Relaxed structures from a DFT study of these cases:
- Mg in place of one Ni atom 0.3 Å below the Ni/Si-terminated NiSi(111) surface; axes b < a < c
- Mg in place of one Ni atom 0.5 Å below the Ni/Si-terminated NiSi(111) surface; axes b < a < c
- Mg in place of one Ni atom 1.7 Å below the Ni/Si-terminated NiSi(111) surface; axes b < a < c
- Mg in place of one Ni atom 4.0 Å below the Ni/Si-terminated NiSi(111) surface; axes b < a < c

They can include metastable forms, forms that only their symmetry keeps from distorting, and reference structures, such as a clean host or a free molecule. Many lattices were held, and may come from another functional. Learned potentials proposed many of the starting structures, and made any amorphous part.

A slab (1 Mg, 35 Ni and 40 Si atoms), relaxed in rev-vdW-DF2 with the first 26 atoms held:
76
Lattice="10.154 0 0 -0.47 7.5943 0 0 0 24.3" pbc="T T F"
Si 8.977 0.833 5.5
Si 3.665 4.63 5.5
Ni 1.128 0.699 5.714
Ni 5.97 4.496 5.714
Si 5.958 2.223 5.849
Si 0.646 6.02 5.849
Si 3.379 1.497 5.925
Si 8.221 5.294 5.925
Ni 8.209 3.022 6.06
Ni 2.897 6.819 6.06
Si 0.36 2.887 6.274
Si 5.202 6.684 6.274
Ni 7.278 0.711 7.01
Ni 1.966 4.508 7.01
Ni 4.285 3.147 7.279
Ni 9.127 6.944 7.279
Si 1.049 0.97 8.015
Si 5.891 4.768 8.015
Ni 3.354 0.836 8.229
Ni 8.196 4.633 8.229
Si 5.605 1.635 8.44
Si 8.184 2.361 8.365
Si 0.293 5.432 8.44
Si 2.872 6.158 8.365
Ni 0.281 3.159 8.575
Ni 5.123 6.956 8.575
Si 2.586 3.021 8.767
Si 7.425 6.812 8.772
Ni 9.498 0.854 9.539
Ni 4.192 4.648 9.558
Ni 6.479 3.292 9.82
Ni 1.185 7.095 9.795
Si 3.251 1.14 10.519
Si 8.064 4.928 10.532
Ni 0.238 4.795 10.727
Ni 5.563 1.005 10.777
Si 7.81 1.781 10.936
Si 0.209 2.528 10.875
Si 2.499 5.575 10.935
Si 5.076 6.308 10.905
Ni 2.46 3.303 11.076
Ni 7.306 7.096 11.082
Si 9.625 6.971 11.29
Si 4.781 3.188 11.368
Ni 1.533 1.005 12.015
Ni 6.384 4.795 12.097
Ni 8.665 3.45 12.281
Ni 3.387 7.253 12.275
Si 0.127 5.086 13.025
Si 5.418 1.304 13.103
Ni 7.725 1.142 13.195
Ni 2.43 4.932 13.211
Si 9.978 1.928 13.419
Si 2.401 2.672 13.389
Si 7.225 6.494 13.418
Si 4.669 5.724 13.494
Ni 9.515 7.259 13.572
Ni 4.688 3.453 13.705
Si 1.679 7.111 13.761
Si 7.024 3.309 13.977
Ni 8.557 4.987 14.485
Ni 3.688 1.171 14.558
Ni 0.662 3.608 14.78
Ni 5.512 7.413 14.856
Si 7.627 1.242 15.597
Si 2.187 5.181 15.594
Ni 9.921 1.352 15.663
Ni 4.565 5.19 15.739
Si 9.307 6.701 15.917
Ni 1.346 7.386 15.948
Si 1.917 2.077 15.995
Si 6.906 5.921 15.975
Si 4.066 3.024 16.063
Si 8.89 3.374 16.156
Si 3.618 7.206 16.274
Mg 6.424 3.483 17.06

A slab (1 Mg, 35 Ni and 40 Si atoms), relaxed in rev-vdW-DF2 with the first 26 atoms held:
76
Lattice="10.154 0 0 -0.47 7.5943 0 0 0 24.3" pbc="T T F"
Si 8.977 0.833 5.5
Si 3.665 4.63 5.5
Ni 1.128 0.699 5.714
Ni 5.97 4.496 5.714
Si 5.958 2.223 5.849
Si 0.646 6.02 5.849
Si 3.379 1.497 5.925
Si 8.221 5.294 5.925
Ni 8.209 3.022 6.06
Ni 2.897 6.819 6.06
Si 0.36 2.887 6.274
Si 5.202 6.684 6.274
Ni 7.278 0.711 7.01
Ni 1.966 4.508 7.01
Ni 4.285 3.147 7.279
Ni 9.127 6.944 7.279
Si 1.049 0.97 8.015
Si 5.891 4.768 8.015
Ni 3.354 0.836 8.229
Ni 8.196 4.633 8.229
Si 5.605 1.635 8.44
Si 8.184 2.361 8.365
Si 0.293 5.432 8.44
Si 2.872 6.158 8.365
Ni 0.281 3.159 8.575
Ni 5.123 6.956 8.575
Si 2.584 3.022 8.774
Si 7.429 6.819 8.779
Ni 4.195 4.647 9.543
Ni 9.502 0.852 9.555
Ni 6.505 3.292 9.806
Ni 1.17 7.092 9.811
Si 3.226 1.139 10.521
Si 8.096 4.936 10.521
Ni 5.552 1.004 10.722
Ni 0.256 4.798 10.757
Si 0.21 2.52 10.906
Si 2.513 5.578 10.918
Si 5.074 6.325 10.868
Si 7.803 1.763 10.98
Ni 2.466 3.298 11.095
Ni 7.315 7.099 11.104
Si 4.788 3.176 11.301
Si 9.63 6.982 11.354
Ni 6.383 4.819 12.033
Ni 1.533 1.022 12.061
Ni 8.682 3.453 12.271
Ni 3.396 7.259 12.255
Si 5.469 1.298 13.038
Si 0.115 5.059 13.082
Ni 2.421 4.929 13.178
Ni 7.78 1.158 13.351
Si 4.666 5.718 13.424
Si 7.291 6.49 13.415
Si 9.989 1.957 13.519
Si 2.366 2.681 13.456
Ni 4.657 3.457 13.577
Ni 9.55 7.249 13.665
Si 6.984 3.33 13.793
Si 1.697 7.108 13.771
Ni 3.736 1.165 14.499
Ni 8.55 4.945 14.547
Ni 5.485 7.399 14.773
Ni 0.69 3.596 14.954
Si 2.324 5.157 15.525
Si 7.228 1.48 15.705
Ni 4.616 5.163 15.669
Si 6.861 5.951 15.926
Si 4.52 2.916 15.955
Ni 6.675 3.69 15.987
Ni 1.478 7.387 15.973
Si 2.195 2.092 16.058
Mg 9.807 0.947 16.206
Si -0.094 5.731 16.167
Si 3.72 7.191 16.258
Si 8.948 3.613 16.54

A slab (1 Mg, 35 Ni and 40 Si atoms), relaxed in rev-vdW-DF2 with the first 26 atoms held:
76
Lattice="10.154 0 0 -0.47 7.5943 0 0 0 24.3" pbc="T T F"
Si 8.977 0.833 5.5
Si 3.665 4.63 5.5
Ni 1.128 0.699 5.714
Ni 5.97 4.496 5.714
Si 5.958 2.223 5.849
Si 0.646 6.02 5.849
Si 3.379 1.497 5.925
Si 8.221 5.294 5.925
Ni 8.209 3.022 6.06
Ni 2.897 6.819 6.06
Si 0.36 2.887 6.274
Si 5.202 6.684 6.274
Ni 7.278 0.711 7.01
Ni 1.966 4.508 7.01
Ni 4.285 3.147 7.279
Ni 9.127 6.944 7.279
Si 1.049 0.97 8.015
Si 5.891 4.768 8.015
Ni 3.354 0.836 8.229
Ni 8.196 4.633 8.229
Si 5.605 1.635 8.44
Si 8.184 2.361 8.365
Si 0.293 5.432 8.44
Si 2.872 6.158 8.365
Ni 0.281 3.159 8.575
Ni 5.123 6.956 8.575
Si 2.586 3.026 8.786
Si 7.425 6.818 8.757
Ni 9.508 0.852 9.544
Ni 4.192 4.643 9.555
Ni 6.487 3.292 9.806
Ni 1.185 7.095 9.806
Si 3.245 1.134 10.532
Si 8.079 4.938 10.509
Ni 0.241 4.8 10.743
Ni 5.559 1.005 10.772
Si 7.816 1.774 10.925
Si 0.237 2.519 10.883
Si 2.499 5.568 10.945
Si 5.043 6.326 10.898
Ni 2.472 3.3 11.118
Ni 7.307 7.097 11.06
Si 4.785 3.169 11.342
Si 9.635 6.992 11.321
Ni 6.362 4.806 12.014
Ni 1.563 1.035 12.074
Ni 8.685 3.459 12.253
Ni 3.368 7.243 12.29
Si 5.39 1.271 13.116
Si 0.127 5.07 13.054
Ni 7.748 1.152 13.188
Ni 2.44 4.933 13.239
Si 7.312 6.453 13.326
Si 9.972 1.952 13.457
Si 2.487 2.636 13.512
Si 4.679 5.761 13.528
Ni 4.669 3.481 13.649
Ni 9.531 7.264 13.62
Si 6.982 3.323 13.755
Si 1.655 7.141 13.786
Ni 8.554 4.974 14.527
Ni 5.775 7.362 14.729
Ni 0.633 3.623 14.841
Mg 4.163 0.696 15.497
Si 2.108 5.234 15.546
Si 7.472 1.444 15.595
Ni 9.808 1.42 15.709
Si 1.923 2.094 15.925
Ni 6.499 3.62 15.915
Ni 4.51 5.481 15.939
Si 4.197 3.318 16.008
Si 6.863 5.86 16.026
Si 9.125 6.803 15.982
Ni 1.228 7.389 16.024
Si 8.833 3.426 16.271
Si 2.965 6.525 17.339

A slab (1 Mg, 35 Ni and 40 Si atoms), relaxed in rev-vdW-DF2 with the first 26 atoms held:
76
Lattice="10.154 0 0 -0.47 7.5943 0 0 0 24.3" pbc="T T F"
Si 8.977 0.833 5.5
Si 3.665 4.63 5.5
Ni 1.128 0.699 5.714
Ni 5.97 4.496 5.714
Si 5.958 2.223 5.849
Si 0.646 6.02 5.849
Si 3.379 1.497 5.925
Si 8.221 5.294 5.925
Ni 8.209 3.022 6.06
Ni 2.897 6.819 6.06
Si 0.36 2.887 6.274
Si 5.202 6.684 6.274
Ni 7.278 0.711 7.01
Ni 1.966 4.508 7.01
Ni 4.285 3.147 7.279
Ni 9.127 6.944 7.279
Si 1.049 0.97 8.015
Si 5.891 4.768 8.015
Ni 3.354 0.836 8.229
Ni 8.196 4.633 8.229
Si 5.605 1.635 8.44
Si 8.184 2.361 8.365
Si 0.293 5.432 8.44
Si 2.872 6.158 8.365
Ni 0.281 3.159 8.575
Ni 5.123 6.956 8.575
Si 2.581 3.019 8.773
Si 7.423 6.817 8.77
Ni 9.497 0.855 9.545
Ni 4.189 4.64 9.537
Ni 6.484 3.293 9.798
Ni 1.187 7.097 9.809
Si 3.241 1.145 10.527
Si 8.062 4.94 10.529
Ni 0.228 4.793 10.727
Ni 5.561 1.004 10.801
Si 7.804 1.78 10.935
Si 0.206 2.525 10.897
Si 2.481 5.541 10.934
Si 5.039 6.318 10.888
Ni 2.446 3.288 11.092
Ni 7.291 7.097 11.087
Si 4.776 3.181 11.3
Si 9.622 6.975 11.297
Ni 1.538 1.038 12.065
Ni 6.358 4.839 12.051
Ni 3.333 7.229 12.233
Ni 8.656 3.461 12.279
Si 0.116 5.082 13.04
Ni 7.633 1.136 13.18
Si 5.241 1.252 13.171
Ni 2.411 4.919 13.258
Si 9.907 1.915 13.438
Si 7.194 6.488 13.429
Si 2.509 2.61 13.513
Ni 4.641 3.494 13.524
Si 4.618 5.765 13.527
Ni 9.475 7.252 13.572
Si 1.652 7.147 13.749
Si 6.922 3.318 13.796
Ni 8.54 4.994 14.511
Ni 0.626 3.591 14.762
Ni 5.501 7.43 14.922
Si 7.569 1.398 15.587
Si 2.051 5.229 15.626
Ni 9.904 1.351 15.683
Mg 4.799 2.191 15.824
Ni 4.525 5.082 15.786
Si 2.008 2.023 15.893
Ni 1.295 7.372 15.931
Ni 6.834 3.657 15.986
Si 6.846 5.895 16.025
Si 9.248 6.711 15.96
Si 3.545 7.14 16.124
Si 9.024 3.38 16.239
Si 3.052 3.777 17.228

A slab (1 Mg, 35 Ni and 40 Si atoms), relaxed in rev-vdW-DF2 with the first 26 atoms held:
76
Lattice="10.154 0 0 -0.47 7.5943 0 0 0 24.3" pbc="T T F"
Si 8.977 0.833 5.5
Si 3.665 4.63 5.5
Ni 1.128 0.699 5.714
Ni 5.97 4.496 5.714
Si 5.958 2.223 5.849
Si 0.646 6.02 5.849
Si 3.379 1.497 5.925
Si 8.221 5.294 5.925
Ni 8.209 3.022 6.06
Ni 2.897 6.819 6.06
Si 0.36 2.887 6.274
Si 5.202 6.684 6.274
Ni 7.278 0.711 7.01
Ni 1.966 4.508 7.01
Ni 4.285 3.147 7.279
Ni 9.127 6.944 7.279
Si 1.049 0.97 8.015
Si 5.891 4.768 8.015
Ni 3.354 0.836 8.229
Ni 8.196 4.633 8.229
Si 5.605 1.635 8.44
Si 8.184 2.361 8.365
Si 0.293 5.432 8.44
Si 2.872 6.158 8.365
Ni 0.281 3.159 8.575
Ni 5.123 6.956 8.575
Si 2.59 3.029 8.789
Si 7.417 6.844 8.77
Ni 9.511 0.823 9.545
Ni 4.198 4.65 9.56
Ni 6.536 3.291 9.847
Ni 1.173 7.081 9.821
Si 8.039 5.033 10.427
Si 3.241 1.135 10.525
Ni 5.555 1 10.753
Si 0.309 2.484 10.829
Ni 0.229 4.795 10.816
Si 7.816 1.698 10.919
Si 5.051 6.324 10.903
Si 2.503 5.584 10.974
Ni 2.502 3.312 11.126
Ni 7.3 7.086 11.138
Si 4.818 3.18 11.332
Si 9.632 6.955 11.364
Ni 1.562 1.002 12.063
Ni 6.375 4.839 12.085
Ni 3.404 7.28 12.291
Mg 8.674 3.621 12.422
Si 5.46 1.294 13.097
Si 0.306 5.217 13.214
Ni 7.768 1.2 13.295
Ni 2.53 4.955 13.289
Si 2.413 2.674 13.445
Si 4.716 5.79 13.511
Si 7.279 6.483 13.468
Si -0.061 1.842 13.616
Ni 4.62 3.486 13.612
Ni 9.529 7.242 13.682
Si 1.746 7.17 13.843
Si 6.83 3.331 14.033
Ni 3.777 1.196 14.618
Ni 8.609 5.011 14.674
Ni 0.716 3.616 14.881
Ni 5.619 7.423 14.913
Si 7.609 1.398 15.709
Si 2.26 5.177 15.688
Ni 4.644 5.174 15.737
Ni 9.981 1.384 15.864
Si 4.52 2.944 16.018
Ni 1.433 7.424 16.039
Si 2.091 2.131 16.064
Si 6.919 5.927 16.1
Si 9.381 6.749 16.064
Ni 6.732 3.633 16.199
Si 3.7 7.177 16.296
Si 9.014 3.401 16.365
